Monoclinic Pt2Si2S3O3 from first principles

This crystal was modelled from PdSiS3 (C2/m; itself a constructed crystal) by replacing Pd by Pt, then replacing 50% of the S by O in an ordered pattern.

Our DFT code relaxed the cell in r2SCAN+rVV10, with our DFT code's soft PAW datasets, plane waves to 500 eV, Gaussian smearing of 0.02 eV. That geometry also served for the hybrid HSE06 (our DFT code) and the hybrid DD-RSH-CAM (our DFT code). A copy was also relaxed with rVV10 (our DFT code).

Computing times, on virtual CPUs of a shared AMD EPYC server
Method | k-points | One run
r2SCAN+rVV10 (our DFT code) | 8×8×3 | 82 s on 1 CPU
r2SCAN+rVV10 (VASP) | 8×8×3 | not given
rVV10 (our DFT code) | 8×8×3 | 64 s on 1 CPU
rSCAN (VASP) | 8×8×3 | not given
SCAN+rVV10 (VASP) | 8×8×3 | not given
DD-RSH-CAM (our DFT code) | 4×4×2 | 79 s on 1 CPU
HSE06 (our DFT code) | 7×7×3 | 94 s on 2 CPUs
One run is the wall time to compute the 10-atom cell from scratch, at fixed geometry with those k-points, plus any analysis of its bands, orbitals and charges, which differs between methods. One run of DD-RSH-CAM (our DFT code) leaves out the run for its permittivity. Semilocal runs correct the energies, forces and stresses of HSE06 (our DFT code) for a coarse k-mesh, and a single run's time leaves them out.

Spin-orbit coupling is left out of the properties listed below, though the crystal holds Pt. The formation energy's elemental references include the S8 molecule. DD-RSH-CAM is a range-separated dielectric-dependent hybrid on PBE, with full exact exchange at short range and a share 1/ε∞ at long range. Its range is here the published mean, and isn't fitted. By the cell's electronic permittivity in r2SCAN, 1/ε∞ is 18.0%. The HSE06 k-mesh is coarse, which can put its gap about 0.05 eV off.

Property | r2SCAN+rVV10 | HSE06 | rVV10 | DD-RSH-CAM
Band gap (eV) | 1.55 | 2.49 | 1.09 | 3.31
Formation energy (eV/atom) | −1.214 | n/a | −1.134 | n/a
Volume per atom (Å³) | 16.37 | n/a | 16.92 | n/a
Bulk modulus (GPa) | n/a | n/a | 37 | n/a
Harmonic-mean electron mass (m_e) | 0.795 | 0.763 | 0.804 | n/a
Harmonic-mean hole mass (m_e) | 1.03 | 0.97 | 1.00 | n/a

In r2SCAN+rVV10 the gap is indirect; the valence edge is mainly Pt d.

At 0 K, r2SCAN+rVV10 finds no imaginary vibration at the zone centre.

The crystal is monoclinic (Cm). Its primitive cell in extended XYZ format, in Å:
10
Lattice="-3.1651 0 0 1.5825 1.9955 -5.9275 0 -8.7191 -0.0216" pbc="T T T"
Si -1.583 -6.511 -1.017
Si 0 -0.087 -4.862
O -1.583 0.508 -4.571
O -1.583 -5.049 -1.696
O 0 -1.555 -4.183
S 0 -7.744 -1.659
S -1.583 -2.09 -1.129
S 0 -4.504 -4.752
Pt -1.583 -2.963 -4.471
Pt 0 -3.622 -1.405

Pt has 2 O at 2.14 to 2.15 and 2 S at 2.22 to 2.23 Å.